Relaxed structures from a DFT study of the reaction Mg (adatom) + Al (top layer) → Mg (top layer) + Al (adatom) (an adatom's exchange into the top layer) on clean AlN(10-10)

They can include metastable forms and reference structures, such as a clean host or a free molecule. Learned potentials proposed many of the starting structures, and made any amorphous part.

A slab (Al48H16MgN48), relaxed in r2SCAN+rVV10 with the first 48 atoms held:
113
Lattice="12.4152 0 0 0 9.9456 0 0 0 22.5" pbc="T T F"
H 0 4.48 6
H 3.104 4.48 6
H 6.208 4.48 6
H 9.311 4.48 6
H 0 9.453 6
H 3.104 9.453 6
H 6.208 9.453 6
H 9.311 9.453 6
H 0 2.213 6.542
H 3.104 2.213 6.542
H 6.208 2.213 6.542
H 9.311 2.213 6.542
H 0 7.186 6.542
H 3.104 7.186 6.542
H 6.208 7.186 6.542
H 9.311 7.186 6.542
Al 0 0 7.501
Al 3.104 0 7.501
Al 6.208 0 7.501
Al 9.311 0 7.501
N 0 1.898 7.501
N 3.104 1.898 7.501
N 6.208 1.898 7.501
N 9.311 1.898 7.501
Al 0 4.973 7.501
Al 3.104 4.973 7.501
Al 6.208 4.973 7.501
Al 9.311 4.973 7.501
N 0 6.871 7.501
N 3.104 6.871 7.501
N 6.208 6.871 7.501
N 9.311 6.871 7.501
Al 1.552 2.486 8.397
Al 4.656 2.486 8.397
Al 7.76 2.486 8.397
Al 10.863 2.486 8.397
N 1.552 4.385 8.397
N 4.656 4.385 8.397
N 7.76 4.385 8.397
N 10.863 4.385 8.397
Al 1.552 7.459 8.397
Al 4.656 7.459 8.397
Al 7.76 7.459 8.397
Al 10.863 7.459 8.397
N 1.552 9.357 8.397
N 4.656 9.357 8.397
N 7.76 9.357 8.397
N 10.863 9.357 8.397
N 1.552 1.877 10.175
N 4.654 1.882 10.168
N 7.759 1.877 10.175
N 10.865 1.882 10.168
Al 1.552 4.936 10.202
Al 4.658 4.934 10.199
Al 7.76 4.939 10.188
Al 10.861 4.934 10.199
N 1.552 6.848 10.18
N 4.66 6.843 10.182
N 7.76 6.843 10.174
N 10.859 6.843 10.182
Al 1.552 9.912 10.197
Al 4.656 9.919 10.193
Al 7.76 9.917 10.194
Al 10.863 9.919 10.193
Al 0 2.475 11.043
Al 3.104 2.475 11.043
Al 3.106 7.459 11.045
Al 6.215 7.459 11.046
Al 9.304 7.459 11.046
Al 12.413 7.459 11.045
Al 6.213 2.464 11.074
Al 9.306 2.464 11.073
N 3.108 4.364 11.1
N 6.223 4.366 11.105
N 9.296 4.366 11.105
N 12.411 4.364 11.1
N -0.001 9.343 11.09
N 3.105 9.343 11.09
N 6.206 9.334 11.076
N 9.313 9.334 11.076
N 6.111 1.847 12.838
N 9.409 1.847 12.838
N 0.022 1.86 12.882
N 3.081 1.86 12.882
Al 6.193 4.921 12.926
Al 9.326 4.921 12.926
N -0.001 6.826 12.878
N 3.105 6.826 12.878
N 6.231 6.835 12.889
N 9.288 6.835 12.888
Al 6.173 9.929 12.931
Al 9.346 9.929 12.931
Al 0.002 4.935 12.969
Al 3.102 4.935 12.969
Al 0.001 9.902 12.966
Al 3.103 9.902 12.966
Al 1.552 2.609 13.529
Al 4.632 2.605 13.502
Al 10.887 2.605 13.502
Al 1.552 7.567 13.523
Al 4.66 7.561 13.522
Al 10.859 7.561 13.522
Al 7.76 7.644 13.593
N 1.552 4.358 13.747
N 1.552 9.313 13.732
N 4.651 9.303 13.734
N 10.868 9.303 13.734
N 7.759 9.416 13.713
Mg 7.759 2.35 13.799
N 4.665 4.362 13.756
N 10.854 4.362 13.756
N 7.76 4.41 13.889
Al 7.761 5.351 15.409
